Relaxed structures from a DFT study of these cases:
- an O vacancy with added 2 H near the interface of amorphous HfO2 on amorphous In2O3
- an O vacancy near the interface of amorphous HfO2 on amorphous In2O3

They can include metastable forms and reference structures, such as a clean host or a free molecule. Learned potentials proposed many of the starting structures, and made any amorphous part.

A periodic cell (H2Hf40In52O157, charge +2), relaxed in r2SCAN:
251
Lattice="11 0 0 0 11 0 0 0 26.2338" pbc="T T T"
O 10.845 9.492 0.009
Hf 7.681 8.128 0.24
O 9.5 7.129 0.26
O 5.782 9.422 0.287
O 10.978 4.581 0.444
Hf 5.659 5.424 0.365
O 3.942 6.38 0.496
In 9.789 0.23 0.641
O 1.033 0.835 0.565
In 1.823 5.678 0.561
O 7.695 0.884 0.745
O 2.708 3.67 0.984
O 2.742 9.701 1.088
In 5.707 0.306 1.416
In 0.751 2.901 1.42
In 4.184 8.247 1.355
O 3.769 1.264 1.598
O 6.595 7.059 1.63
O 8.658 9.344 1.659
O 9.893 1.976 1.899
In 10.755 8.31 1.889
In 7.913 2.843 2.074
O 5.596 4.553 2.142
O 1.587 7.256 2.054
In 2.115 0.149 2.461
O 6.096 1.976 2.663
In 4.192 3.036 2.721
O 1.037 4.758 2.911
O 8.247 4.662 3.139
O 0.212 10.16 3.07
O 1.371 1.948 3.291
O 4.291 7.472 3.342
O 5.653 10.15 3.263
In 7.524 9.171 3.352
In 6.478 5.931 3.475
In 10.168 5.318 3.618
O 10.062 7.438 3.723
In 2.387 6.406 3.781
In 10.3 1.403 3.929
O 8.266 1.944 4.095
O 3.517 4.489 4.186
O 7.188 7.563 4.511
O 2.705 10.531 4.497
In 6.362 0.914 4.581
O 4.35 1.971 4.663
In 1.593 3.582 4.676
O 10.447 3.401 4.776
In 4.272 9.017 4.812
In 0.826 9.546 5.028
O 7.945 10.399 4.956
O 2.279 8.008 5.266
In 8.292 3.596 5.44
O 6.414 5.001 5.422
O 1.31 5.561 5.583
In 8.988 7.507 5.647
O 10.774 0.443 5.701
O 9.257 5.479 5.689
In 4.816 3.68 5.825
In 3.234 0.828 6.139
O 6.714 2.392 6.205
O 5.141 10.665 6.156
O 1.874 2.531 6.463
O 10.417 8.852 6.476
O 4.661 7.876 6.592
In 9.062 10.525 6.662
In 10.797 4.898 7.004
In 2.657 6.698 6.99
In 6.042 6.304 7.141
O 7.617 7.858 7.207
O 4.201 5.155 7.26
O 4.253 2.282 7.478
O 9.711 3.061 7.452
In 0.376 1.552 7.55
O 1.933 10.839 7.631
In 6.059 1.323 7.845
In 5.792 9.294 7.817
O 7.472 10.739 8.051
O 1.591 4.986 8.16
O 10.164 6.452 8.28
O 10.204 0.042 8.412
In 2.99 3.562 8.512
O 7.324 5.116 8.583
O 1.798 7.667 8.627
In 0.446 9.223 8.6
O 4.78 10.886 8.996
In 8.35 7.101 9.056
O 5.89 7.596 9.067
In 8.749 3.457 9.32
O 1.573 2.103 9.396
In 2.731 0.258 9.599
O 6.69 2.333 9.581
In 0.733 6.057 9.721
O 9.632 8.803 9.713
O 10.45 4.385 10.038
In 8.721 10.766 9.977
In 6.066 4.421 10.137
O 4.074 4.092 10.185
O 1.415 9.93 10.53
O 9.415 1.768 10.621
In 5.701 0.743 10.811
O 6.843 9.986 10.793
In 0.421 2.884 11.068
O 7.944 7.211 11.138
In 5.822 7.959 11.08
O 7.85 4.204 11.274
O 3.72 0.917 11.352
O 1.673 4.733 11.524
O 0.507 7.155 11.484
O 5.738 5.815 11.729
O 3.729 7.453 11.703
In 9.69 8.225 11.812
In 3.658 5.297 11.922
In 2.029 8.593 12.011
O 9.158 10.279 12.095
In 8.367 2.551 12.384
O 6.774 1.207 12.506
O 1.062 1.614 12.751
In 7.662 5.756 12.753
O 10.257 3.632 12.863
In 0.178 5.493 12.918
In 3.167 1.977 13.011
O 6.011 8.728 13.046
O 4.414 3.575 13.154
In 7.33 10.328 13.245
In 10.689 0.005 13.265
O 9.441 6.761 13.391
O 0.203 8.996 13.4
O 3.155 9.021 13.789
O 9.329 1.549 14.019
O 7.234 3.7 14.151
O 3.854 5.923 14.173
Hf 4.724 7.823 14.246
O 1.514 3.992 14.259
O 6.468 6.234 14.47
O 3.762 0.849 14.647
Hf 0.149 2.625 14.63
O 0.694 6.465 14.717
Hf 5.3 4.374 14.781
O 8.606 9.258 14.781
O 0.614 0.479 15.144
O 6.951 0.518 15.16
Hf 10.41 8.055 15.159
In 2.362 10.29 15.215
Hf 2.268 5.453 15.49
Hf 7.991 2.359 15.551
O 9.718 3.709 15.64
O 5.744 8.381 15.833
O 1.206 8.665 15.927
O 3.534 3.868 15.957
Hf 4.996 0.902 16.229
O 5.891 2.739 16.219
O 9.131 6.613 16.204
Hf 7.048 6.99 16.405
O 3.326 7.177 16.447
H 3.591 9.899 16.539
Hf 8.095 10.27 16.507
O 9.162 1.006 16.605
O 0.88 2.425 16.608
O 5.601 5.483 16.689
H 4.076 6.763 16.911
O 10.046 9.57 16.932
Hf 9.365 4.847 17.253
O 1.578 5.072 17.331
Hf 0.065 0.754 17.449
O 7.988 3.371 17.416
O 6.157 10.747 17.403
O 3.611 1.244 17.614
O 7.74 8.501 17.646
Hf 2.504 3.182 17.679
Hf 2.104 8.393 17.698
Hf 6.205 4.124 18.006
O 1.432 10.347 18.045
O 7.573 5.752 18.197
O 0.377 7.454 18.182
O 4.366 3.522 18.559
O 10.497 4.475 18.808
Hf 9.771 8.714 18.814
O 8.371 10.477 18.801
O 1.473 1.734 18.965
O 10.064 1.549 19.079
Hf 6.468 9.755 19.108
O 2.874 6.658 19.228
O 3.262 9.182 19.242
Hf 2.903 0.232 19.413
Hf 1.033 5.836 19.424
O 5.784 7.903 19.35
O 2.098 4 19.638
O 8.957 7.281 19.9
O 4.974 10.904 19.878
O 6.11 4.513 20.067
Hf 0.184 2.947 20.16
Hf 7.091 6.453 20.232
O 10.386 9.917 20.275
Hf 8.885 0.63 20.465
Hf 3.945 7.698 20.491
O 7.174 1.839 20.616
Hf 4.078 3.655 20.551
O 0.446 7.429 20.705
O 3.577 1.741 20.84
O 7.142 10.251 21.059
O 0.215 4.917 21.202
O 1.862 10.776 21.206
O 8.399 5.164 21.258
O 9.537 2.51 21.363
O 5.401 6.691 21.456
Hf 5.625 0.804 21.595
Hf 7.431 3.528 21.849
Hf 0.775 9.133 21.75
O 3.178 4.791 21.925
Hf 9.835 6.557 21.881
O 1.046 2.492 21.994
O 7.744 7.594 22.019
O 2.723 8.094 22.01
O 5.348 2.875 22.15
O 9.278 0.146 22.404
O 9.955 8.543 22.66
O 4.215 10.925 22.721
Hf 2.437 1.083 22.821
Hf 8.007 9.573 22.906
Hf 1.283 4.452 23.031
O 6.404 4.837 23.154
O 0.626 6.467 23.21
Hf 10.19 1.808 23.318
Hf 6.395 6.848 23.385
O 6.743 0.361 23.513
O 8.167 2.817 23.54
Hf 4.393 4.436 23.62
O 6.109 8.878 23.62
O 0.774 0.613 23.828
O 2.959 2.856 23.78
O 1.111 9.052 23.822
O 9.207 6.277 23.906
O 4.48 6.484 23.898
O 10.731 3.677 24.027
Hf 2.562 7.331 23.996
O 2.478 5.235 24.501
Hf 4.979 10.313 24.547
Hf 10.438 7.878 24.706
O 8.537 9.013 24.81
O 3.108 0.467 24.851
O 3.474 8.932 24.913
O 9.318 1.157 25.044
Hf 7.389 1.807 25.131
In 9.39 4.785 25.381
O 6.847 6.578 25.379
O 4.997 3.871 25.474
Hf 1.733 10.139 25.55
O 5.461 1.109 25.605
O 1.249 7.356 25.613
In 3.545 2.254 25.879
O 7.78 3.658 26.229

A periodic cell (H2Hf40In52O157, charge +2), relaxed in r2SCAN:
251
Lattice="11 0 0 0 11 0 0 0 26.2338" pbc="T T T"
O 10.869 9.487 0.028
Hf 7.704 8.142 0.24
Hf 5.605 5.462 0.35
O 9.508 7.142 0.275
O 5.83 9.456 0.264
O 10.998 4.564 0.417
O 3.908 6.427 0.526
In 9.819 0.24 0.631
O 1.06 0.815 0.576
In 1.81 5.693 0.601
O 7.72 0.883 0.734
O 2.726 3.677 0.993
O 2.801 9.662 1.141
In 5.73 0.33 1.404
In 0.767 2.902 1.424
In 4.323 8.267 1.425
O 3.78 1.264 1.597
O 6.513 7.155 1.65
O 8.662 9.344 1.677
O 9.906 1.982 1.894
In 10.72 8.327 1.926
In 7.929 2.856 2.061
O 5.59 4.585 2.122
O 1.515 7.25 2.091
In 2.134 0.143 2.475
O 6.103 2 2.652
In 4.192 3.052 2.711
O 1.018 4.749 2.9
O 8.244 4.691 3.097
O 0.207 10.178 3.084
O 5.636 10.139 3.228
O 1.377 1.945 3.294
O 4.271 7.465 3.399
In 7.505 9.159 3.358
In 6.476 5.932 3.477
In 10.157 5.331 3.625
In 2.366 6.423 3.797
O 10.012 7.451 3.753
In 10.298 1.408 3.92
O 8.261 1.954 4.089
O 3.506 4.492 4.181
O 7.153 7.563 4.533
O 2.694 10.53 4.502
In 6.347 0.919 4.57
O 4.346 1.971 4.651
In 1.583 3.589 4.668
O 10.438 3.408 4.773
In 4.248 9.018 4.849
In 0.806 9.565 5.049
O 7.906 10.403 4.958
O 2.247 8.023 5.296
O 6.404 4.99 5.424
In 8.287 3.577 5.465
O 1.282 5.57 5.569
O 10.738 0.448 5.699
O 9.227 5.476 5.685
In 8.951 7.503 5.678
In 4.8 3.68 5.819
In 3.214 0.84 6.129
O 6.696 2.374 6.207
O 5.117 10.659 6.158
O 1.85 2.537 6.453
O 10.377 8.864 6.489
O 4.626 7.875 6.629
In 9.02 10.544 6.664
In 10.769 4.89 6.992
In 2.625 6.7 7.002
In 6.009 6.298 7.147
O 4.173 5.154 7.248
O 7.567 7.849 7.233
O 9.653 3.06 7.426
In 0.347 1.556 7.538
O 4.227 2.29 7.475
O 1.901 10.845 7.591
In 6.027 1.324 7.852
In 5.75 9.29 7.853
O 1.563 4.983 8.136
O 7.435 10.735 8.072
O 10.12 6.445 8.272
O 10.163 0.057 8.406
In 2.969 3.572 8.515
O 7.29 5.127 8.596
O 1.758 7.654 8.646
In 0.389 9.21 8.57
O 4.748 10.901 8.998
In 8.315 7.095 9.077
O 5.833 7.603 9.12
In 8.704 3.456 9.312
O 1.537 2.115 9.376
In 2.7 0.279 9.558
O 6.645 2.355 9.586
In 0.688 6.022 9.711
O 9.574 8.806 9.703
O 10.434 4.338 9.994
In 8.675 10.779 9.977
O 4.048 4.165 10.17
In 6.046 4.45 10.17
O 1.365 9.944 10.421
O 9.356 1.787 10.616
In 5.645 0.789 10.829
O 6.756 10.008 10.836
In 0.379 2.855 11.073
In 5.815 7.975 11.135
O 7.909 7.212 11.169
O 3.656 0.991 11.312
O 7.827 4.24 11.295
O 1.652 4.727 11.508
O 0.431 7.12 11.457
O 5.707 5.841 11.768
In 9.632 8.244 11.812
In 1.885 8.623 11.909
In 3.633 5.279 11.963
O 3.67 7.49 11.952
O 9.069 10.312 12.059
In 8.331 2.577 12.384
O 6.712 1.254 12.533
O 1 1.591 12.77
In 7.607 5.773 12.826
O 10.248 3.659 12.862
In 0.202 5.503 12.95
In 3.108 2.036 12.992
O 4.45 3.56 13.129
O 5.936 8.705 13.114
In 7.235 10.336 13.232
O 0.12 8.982 13.289
O 9.409 6.747 13.412
In 10.501 10.957 13.394
O 2.961 9.27 13.595
O 9.283 1.602 14.019
O 3.868 5.902 14.119
Hf 4.36 7.963 14.128
O 7.268 3.795 14.202
O 1.547 4.044 14.25
Hf 0.173 2.672 14.594
O 6.402 6.393 14.596
O 3.656 0.981 14.679
O 8.707 9.405 14.67
Hf 5.289 4.354 14.802
O 0.7 6.455 14.779
Hf 10.291 7.978 15.124
In 2.239 10.447 15.083
O 7.019 0.479 15.163
O 0.494 0.576 15.182
Hf 2.359 5.535 15.524
O 4.976 9.611 15.469
Hf 7.997 2.32 15.562
O 9.738 3.644 15.678
O 0.944 8.887 15.791
O 3.58 3.866 15.929
Hf 5.053 0.753 16.145
O 3.268 7.42 16.054
O 5.922 2.664 16.158
O 9.069 6.406 16.158
H 5.502 9.182 16.176
Hf 7.112 6.756 16.452
Hf 8.152 10.205 16.527
O 9.23 0.91 16.627
O 0.982 2.509 16.588
O 5.668 5.322 16.73
H 2.968 10.111 16.691
O 6.859 8.594 17.048
O 9.662 8.877 16.964
Hf 9.403 4.74 17.309
O 1.847 5.112 17.417
Hf 2.112 8.458 17.36
Hf 0.12 0.885 17.465
O 8.046 3.248 17.472
O 6.326 0.027 17.57
O 3.652 1.111 17.606
Hf 2.623 3.142 17.652
Hf 6.267 3.997 18.049
O 0.604 7.338 18.108
O 7.644 5.661 18.233
O 0.963 10.184 18.184
O 4.459 3.372 18.566
O 10.656 4.445 18.771
O 8.505 10.19 18.771
O 1.515 1.671 18.939
Hf 10.193 8.712 18.975
O 3.174 9.093 19.033
O 10.062 1.581 19.063
Hf 6.507 9.741 19.086
O 5.88 7.88 19.344
Hf 2.921 0.152 19.393
Hf 1.246 5.822 19.398
O 2.173 3.894 19.638
O 3.143 6.388 19.571
O 8.955 7.396 19.797
O 4.921 10.622 20.008
O 6.132 4.514 20.096
Hf 0.243 2.944 20.151
Hf 7.137 6.473 20.261
Hf 8.93 0.574 20.457
Hf 4.122 3.639 20.543
Hf 4.034 7.802 20.488
O 10.431 10.039 20.489
O 7.185 1.818 20.586
O 0.428 7.567 20.587
O 3.692 1.675 20.767
O 7.209 10.25 21.021
O 0.301 4.957 21.161
O 8.482 5.163 21.224
O 1.96 10.751 21.207
O 9.582 2.492 21.344
O 5.457 6.773 21.494
Hf 5.651 0.772 21.593
Hf 7.47 3.52 21.811
Hf 0.853 9.163 21.834
Hf 9.892 6.582 21.862
O 1.113 2.505 21.978
O 3.214 4.716 21.963
O 7.824 7.568 22.024
O 2.772 8.113 22.025
O 5.379 2.851 22.162
O 9.211 0.201 22.44
O 9.999 8.557 22.699
Hf 2.472 1.082 22.833
O 4.239 10.943 22.753
Hf 8.037 9.576 22.906
Hf 1.327 4.468 23.008
O 6.449 4.841 23.11
O 0.688 6.507 23.137
Hf 10.216 1.814 23.299
Hf 6.441 6.844 23.399
O 6.749 0.348 23.501
O 8.185 2.822 23.518
Hf 4.44 4.408 23.613
O 6.144 8.873 23.607
O 0.779 0.578 23.74
O 3.004 2.827 23.818
O 9.273 6.277 23.9
O 4.539 6.452 23.947
O 1.166 9.043 23.876
O 10.76 3.686 23.989
Hf 2.614 7.317 24.009
O 2.501 5.233 24.488
Hf 5.009 10.312 24.554
Hf 10.464 7.886 24.725
O 8.554 9.024 24.82
O 3.106 0.438 24.879
O 3.528 8.91 24.933
O 9.358 1.18 25.042
Hf 7.42 1.81 25.117
In 9.413 4.758 25.352
O 6.883 6.564 25.407
O 5.016 3.879 25.487
O 5.479 1.125 25.592
O 1.268 7.333 25.609
Hf 1.797 10.084 25.621
In 3.558 2.248 25.884
O 7.824 3.628 26.207

A periodic cell (H2Hf40In52O157), relaxed in r2SCAN:
251
Lattice="11 0 0 0 11 0 0 0 26.2338" pbc="T T T"
O 10.864 9.485 0.013
O 9.49 7.12 0.237
Hf 7.686 8.152 0.237
O 5.837 9.476 0.209
Hf 5.525 5.524 0.332
O 10.992 4.57 0.413
O 1.058 0.828 0.549
O 3.843 6.503 0.514
In 9.82 0.241 0.627
O 7.727 0.85 0.706
In 1.772 5.722 0.694
O 2.716 3.695 0.976
O 2.802 9.688 1.112
In 5.733 0.346 1.378
In 0.763 2.905 1.412
In 4.335 8.316 1.482
O 3.779 1.28 1.575
O 6.445 7.204 1.626
O 8.662 9.318 1.667
O 9.895 1.989 1.872
In 10.714 8.357 1.944
In 7.934 2.908 2.048
O 5.558 4.621 2.084
O 1.517 7.312 2.128
In 2.137 0.156 2.47
O 6.112 2.025 2.604
In 4.192 3.066 2.7
O 1.036 4.79 2.881
O 8.261 4.808 2.91
O 0.19 10.216 3.067
O 5.606 10.116 3.153
O 1.372 1.962 3.271
O 4.263 7.455 3.421
In 7.489 9.183 3.357
In 6.483 5.937 3.456
In 10.144 5.33 3.605
In 2.357 6.445 3.837
O 10.033 7.456 3.754
In 10.275 1.415 3.906
O 8.248 2.049 4.073
O 3.509 4.488 4.182
In 6.353 0.955 4.548
O 7.158 7.57 4.513
O 2.689 10.536 4.479
O 4.366 1.964 4.626
O 10.445 3.421 4.73
In 1.586 3.594 4.663
In 4.237 9.012 4.866
O 7.926 10.477 4.901
In 0.801 9.585 5.051
O 2.241 8.041 5.33
O 6.433 4.968 5.393
In 8.321 3.557 5.569
O 1.308 5.567 5.59
O 10.727 0.467 5.691
O 9.241 5.474 5.674
In 8.964 7.506 5.66
In 4.813 3.673 5.813
In 3.227 0.828 6.121
O 5.123 10.634 6.129
O 6.705 2.359 6.223
O 1.863 2.536 6.449
O 10.377 8.873 6.489
O 4.63 7.843 6.631
In 9.012 10.541 6.656
In 10.792 4.923 7.008
In 2.656 6.708 7.038
In 6.035 6.274 7.127
O 7.579 7.843 7.213
O 4.197 5.128 7.267
O 9.674 3.077 7.421
In 0.358 1.545 7.537
O 4.242 2.261 7.458
O 1.9 10.828 7.591
In 5.76 9.267 7.838
In 6.038 1.297 7.857
O 7.441 10.706 8.074
O 1.583 4.995 8.169
O 10.151 6.478 8.28
O 10.166 0.053 8.412
In 2.97 3.543 8.486
O 7.324 5.101 8.581
In 0.393 9.204 8.572
O 1.792 7.67 8.696
O 4.753 10.864 8.996
In 8.321 7.096 9.067
O 5.869 7.57 9.102
In 8.724 3.426 9.324
O 1.55 2.097 9.387
In 2.7 0.247 9.563
O 6.676 2.315 9.595
In 0.701 6.044 9.737
O 9.594 8.796 9.73
O 10.426 4.364 10.011
In 8.692 10.762 9.986
In 6.049 4.406 10.119
O 4.056 4.024 10.184
O 1.334 9.962 10.499
O 9.4 1.764 10.66
In 5.672 0.736 10.818
O 6.8 9.965 10.845
In 0.4 2.879 11.066
In 5.808 7.953 11.107
O 7.922 7.208 11.167
O 7.82 4.193 11.304
O 3.683 0.833 11.357
O 1.642 4.721 11.525
O 0.471 7.134 11.509
O 5.701 5.805 11.698
In 9.658 8.23 11.828
In 3.641 5.215 11.908
O 3.677 7.419 11.902
In 1.953 8.615 11.925
O 9.094 10.287 12.115
In 8.327 2.535 12.407
O 6.727 1.191 12.542
In 7.639 5.757 12.749
O 1.058 1.618 12.775
O 10.247 3.644 12.882
In 3.183 1.956 12.975
In 0.199 5.502 12.979
O 4.476 3.506 13.131
O 5.895 8.688 13.086
In 7.244 10.275 13.236
In 10.646 0.024 13.251
O 9.432 6.742 13.415
O 0.119 9.003 13.38
O 3.039 9.147 13.685
O 9.319 1.56 14.044
O 3.83 5.801 14.089
Hf 4.417 7.765 14.101
O 7.252 3.657 14.208
O 1.514 4.05 14.273
O 6.417 6.222 14.451
Hf 0.164 2.671 14.607
O 3.79 0.87 14.661
Hf 5.319 4.337 14.774
O 0.674 6.454 14.843
O 8.527 9.203 14.776
In 2.312 10.411 15.115
O 6.961 0.479 15.201
O 0.569 0.56 15.167
Hf 10.346 8.032 15.154
Hf 2.339 5.501 15.544
Hf 8.028 2.303 15.586
O 9.725 3.672 15.687
O 5.639 8.449 15.673
O 1.083 8.876 15.83
O 3.571 3.826 15.948
O 3.25 7.314 16.09
Hf 5.042 0.919 16.233
O 9.046 6.525 16.179
O 5.931 2.713 16.252
Hf 7.036 6.911 16.358
H 5.168 8.8 16.437
H 3.52 9.89 16.492
Hf 8.105 10.175 16.535
O 9.208 0.901 16.632
O 0.934 2.501 16.614
O 5.657 5.403 16.67
O 9.883 9.171 16.964
Hf 9.356 4.821 17.287
Hf 0.122 0.853 17.448
O 1.789 5.1 17.425
Hf 2.186 8.419 17.412
O 8.025 3.309 17.479
O 7.358 8.489 17.518
O 6.161 10.78 17.465
O 3.61 1.171 17.608
Hf 2.582 3.156 17.681
Hf 6.245 4.094 18.024
O 0.604 7.391 18.119
O 1.311 10.311 18.053
O 7.588 5.733 18.208
O 4.434 3.436 18.563
O 10.596 4.493 18.767
O 8.49 10.317 18.811
O 1.492 1.694 18.961
Hf 10.118 8.697 18.967
O 10.064 1.591 19.052
O 3.207 9.065 19.121
Hf 6.536 9.704 19.119
Hf 2.905 0.145 19.392
Hf 1.198 5.828 19.406
O 5.8 7.896 19.425
O 3.109 6.38 19.527
O 2.139 3.916 19.651
O 8.952 7.382 19.822
O 4.944 10.734 19.931
Hf 0.218 2.962 20.14
O 6.129 4.528 20.084
Hf 7.111 6.469 20.244
Hf 8.923 0.609 20.443
O 10.494 10.036 20.394
Hf 4.108 3.653 20.544
Hf 4 7.729 20.539
O 7.189 1.825 20.571
O 0.418 7.551 20.594
O 3.648 1.706 20.788
O 7.189 10.258 21.045
O 0.278 4.967 21.164
O 8.457 5.176 21.221
O 1.963 10.738 21.209
O 9.567 2.52 21.333
O 5.446 6.702 21.521
Hf 5.637 0.783 21.566
Hf 7.464 3.522 21.808
Hf 0.85 9.151 21.83
O 3.204 4.744 21.947
Hf 9.868 6.586 21.867
O 1.086 2.509 21.972
O 7.8 7.592 22.002
O 5.379 2.863 22.136
O 2.737 8.079 22.061
O 9.252 0.184 22.402
O 9.989 8.568 22.674
O 4.243 10.94 22.726
Hf 2.477 1.093 22.817
Hf 8.023 9.591 22.904
Hf 1.309 4.474 23.012
O 6.458 4.822 23.134
O 0.638 6.499 23.166
Hf 10.216 1.821 23.29
Hf 6.479 6.828 23.409
O 6.759 0.333 23.494
O 8.181 2.78 23.485
Hf 4.433 4.427 23.608
O 6.131 8.857 23.594
O 0.789 0.584 23.733
O 3 2.841 23.793
O 9.202 6.291 23.874
O 1.146 9.036 23.881
O 10.736 3.7 23.985
O 4.563 6.457 23.99
Hf 2.607 7.314 24.057
O 2.506 5.235 24.458
Hf 5.014 10.312 24.545
Hf 10.452 7.889 24.722
O 8.543 9.02 24.809
O 3.115 0.458 24.852
O 3.512 8.934 24.909
O 9.372 1.157 25.017
Hf 7.433 1.801 25.114
In 9.397 4.811 25.379
O 6.889 6.55 25.419
O 4.992 3.908 25.482
O 5.48 1.147 25.564
O 1.242 7.308 25.618
Hf 1.789 10.117 25.604
In 3.558 2.266 25.874
O 7.851 3.594 26.165

A periodic cell (H2Hf40In52O157), relaxed in r2SCAN:
251
Lattice="11 0 0 0 11 0 0 0 26.2338" pbc="T T T"
O 9.481 7.107 0.231
Hf 7.677 8.138 0.235
O 5.808 9.459 0.215
Hf 5.544 5.497 0.343
O 10.985 4.573 0.415
O 1.042 0.826 0.546
O 3.856 6.47 0.497
In 9.806 0.231 0.637
O 7.711 0.843 0.716
In 1.776 5.715 0.666
O 2.707 3.687 0.965
O 2.779 9.699 1.081
In 5.718 0.332 1.387
In 0.754 2.902 1.407
In 4.283 8.297 1.443
O 3.773 1.278 1.574
O 6.457 7.171 1.613
O 8.66 9.313 1.655
O 9.884 1.986 1.876
In 10.73 8.348 1.925
In 7.924 2.907 2.059
O 5.569 4.601 2.097
O 1.544 7.308 2.103
In 2.127 0.153 2.457
O 6.109 2.012 2.61
In 4.193 3.056 2.706
O 1.043 4.79 2.878
O 8.271 4.812 2.896
O 0.191 10.206 3.055
O 5.621 10.137 3.185
O 1.368 1.961 3.264
O 4.27 7.467 3.393
In 7.503 9.201 3.356
In 6.497 5.94 3.451
In 10.151 5.326 3.594
O 10.064 7.453 3.741
In 2.369 6.442 3.821
In 10.274 1.422 3.914
O 8.25 2.066 4.083
O 3.518 4.491 4.176
O 7.182 7.576 4.497
O 2.694 10.546 4.476
In 6.361 0.96 4.559
O 4.373 1.972 4.637
O 10.455 3.425 4.737
In 1.597 3.592 4.657
In 4.25 9.024 4.846
O 7.954 10.491 4.898
In 0.812 9.583 5.036
O 2.259 8.043 5.308
O 6.444 4.977 5.389
In 8.33 3.568 5.582
O 1.33 5.57 5.584
In 8.989 7.515 5.643
O 10.747 0.472 5.692
O 9.255 5.482 5.664
In 4.822 3.682 5.816
In 3.237 0.832 6.13
O 5.133 10.646 6.133
O 6.713 2.372 6.231
O 1.878 2.538 6.443
O 10.4 8.877 6.483
O 4.65 7.856 6.614
In 9.036 10.539 6.657
In 10.815 4.935 6.991
In 2.676 6.716 7.019
In 6.056 6.29 7.119
O 7.604 7.862 7.191
O 4.216 5.143 7.265
O 9.701 3.097 7.434
In 0.381 1.559 7.541
O 4.252 2.274 7.47
O 1.922 10.84 7.623
In 5.776 9.285 7.824
In 6.053 1.317 7.872
O 7.461 10.724 8.068
O 1.598 4.998 8.169
O 10.159 6.467 8.277
O 10.192 0.066 8.411
In 3 3.565 8.508
O 7.34 5.114 8.579
In 0.436 9.238 8.584
O 1.804 7.683 8.662
O 4.773 10.875 9.013
In 8.336 7.119 9.052
O 5.92 7.588 9.083
In 8.759 3.472 9.33
O 1.576 2.111 9.397
In 2.722 0.256 9.6
O 6.688 2.337 9.607
In 0.727 6.076 9.721
O 9.624 8.81 9.714
In 8.717 10.778 9.975
In 6.071 4.429 10.131
O 10.45 4.408 10.069
O 4.076 4.086 10.197
O 9.429 1.782 10.639
O 1.382 9.956 10.557
In 5.694 0.759 10.826
O 6.84 9.997 10.849
In 0.433 2.888 11.068
In 5.823 7.969 11.09
O 7.948 7.219 11.153
O 7.85 4.213 11.297
O 3.711 0.882 11.381
O 0.515 7.16 11.502
O 1.679 4.728 11.551
O 5.738 5.816 11.742
O 3.741 7.455 11.747
In 9.698 8.232 11.803
In 3.663 5.291 11.923
In 2.04 8.607 11.998
O 9.165 10.283 12.103
In 8.37 2.551 12.387
O 6.767 1.221 12.535
O 1.065 1.623 12.776
In 7.667 5.771 12.751
O 10.258 3.635 12.889
In 0.176 5.497 12.915
In 3.176 1.968 13.021
O 6.019 8.709 13.073
In 10.714 0.011 13.236
O 4.425 3.565 13.174
In 7.327 10.322 13.221
O 9.447 6.775 13.407
O 0.199 8.997 13.423
O 3.151 9.014 13.807
O 9.33 1.546 14.032
O 7.235 3.694 14.181
O 3.857 5.91 14.192
Hf 4.713 7.813 14.243
O 1.523 3.978 14.28
O 6.476 6.221 14.483
Hf 0.15 2.62 14.631
O 3.76 0.831 14.67
O 0.689 6.446 14.735
Hf 5.307 4.367 14.787
O 8.578 9.231 14.797
Hf 10.403 8.044 15.147
O 0.605 0.467 15.162
O 6.949 0.517 15.176
In 2.349 10.276 15.221
Hf 2.267 5.441 15.495
Hf 7.996 2.349 15.554
O 9.723 3.701 15.659
O 5.723 8.359 15.849
O 1.199 8.646 15.939
O 3.539 3.855 15.972
Hf 5.005 0.901 16.233
O 5.892 2.733 16.237
O 9.13 6.604 16.218
Hf 7.041 6.982 16.403
O 3.322 7.157 16.465
Hf 8.091 10.259 16.504
O 9.162 0.993 16.614
O 0.883 2.417 16.616
H 3.549 9.857 16.573
O 5.596 5.477 16.702
H 4.081 6.746 16.916
O 10.045 9.561 16.931
Hf 9.364 4.841 17.26
O 1.584 5.06 17.342
Hf 0.068 0.738 17.437
O 7.99 3.361 17.428
O 6.146 10.722 17.402
O 3.613 1.225 17.621
Hf 2.508 3.167 17.678
Hf 2.112 8.386 17.699
O 7.737 8.49 17.652
Hf 6.207 4.115 18.009
O 1.428 10.333 18.056
O 7.571 5.743 18.203
O 0.387 7.445 18.198
O 4.372 3.502 18.562
O 10.502 4.465 18.811
Hf 9.773 8.703 18.807
O 8.369 10.466 18.795
O 1.477 1.717 18.967
O 10.071 1.535 19.07
Hf 6.468 9.736 19.104
O 2.89 6.628 19.248
O 3.252 9.16 19.267
Hf 2.904 0.214 19.415
Hf 1.042 5.824 19.428
O 5.781 7.886 19.359
O 2.101 3.982 19.638
O 8.969 7.262 19.891
O 4.975 10.886 19.873
O 6.109 4.505 20.069
Hf 0.191 2.934 20.153
Hf 7.095 6.443 20.234
O 10.386 9.898 20.272
Hf 8.889 0.618 20.452
Hf 4.08 3.636 20.55
Hf 3.95 7.674 20.514
O 7.175 1.823 20.595
O 0.461 7.413 20.72
O 3.573 1.724 20.836
O 7.146 10.236 21.046
O 0.223 4.908 21.199
O 8.406 5.15 21.25
O 1.862 10.758 21.206
O 9.54 2.501 21.343
O 5.415 6.679 21.476
Hf 5.631 0.784 21.592
Hf 7.436 3.509 21.832
Hf 0.784 9.116 21.763
O 3.189 4.79 21.907
Hf 9.837 6.547 21.88
O 1.05 2.483 21.987
O 7.755 7.588 22
O 2.729 8.062 22.033
O 5.354 2.854 22.138
O 9.28 0.136 22.388
O 9.96 8.537 22.659
O 4.215 10.91 22.704
Hf 2.444 1.07 22.818
Hf 8.005 9.566 22.895
Hf 1.28 4.445 23.032
O 6.417 4.814 23.142
O 0.595 6.447 23.231
Hf 10.194 1.799 23.305
Hf 6.449 6.821 23.402
O 6.743 0.327 23.485
O 8.166 2.767 23.501
Hf 4.399 4.433 23.609
O 6.11 8.85 23.598
O 0.776 0.597 23.805
O 2.965 2.849 23.766
O 1.117 9.03 23.829
O 9.155 6.277 23.882
O 4.527 6.468 23.946
O 10.716 3.675 24.008
Hf 2.579 7.313 24.031
O 2.497 5.229 24.462
Hf 4.993 10.3 24.541
Hf 10.438 7.87 24.708
O 3.113 0.46 24.84
O 8.526 9.002 24.798
O 3.482 8.934 24.889
O 9.34 1.13 25.022
Hf 7.412 1.795 25.13
In 9.38 4.81 25.39
O 6.863 6.548 25.404
O 4.979 3.899 25.471
O 5.468 1.132 25.566
O 1.243 7.335 25.618
Hf 1.753 10.122 25.564
In 3.546 2.259 25.87
O 7.825 3.595 26.174
O 10.847 9.48 26.23
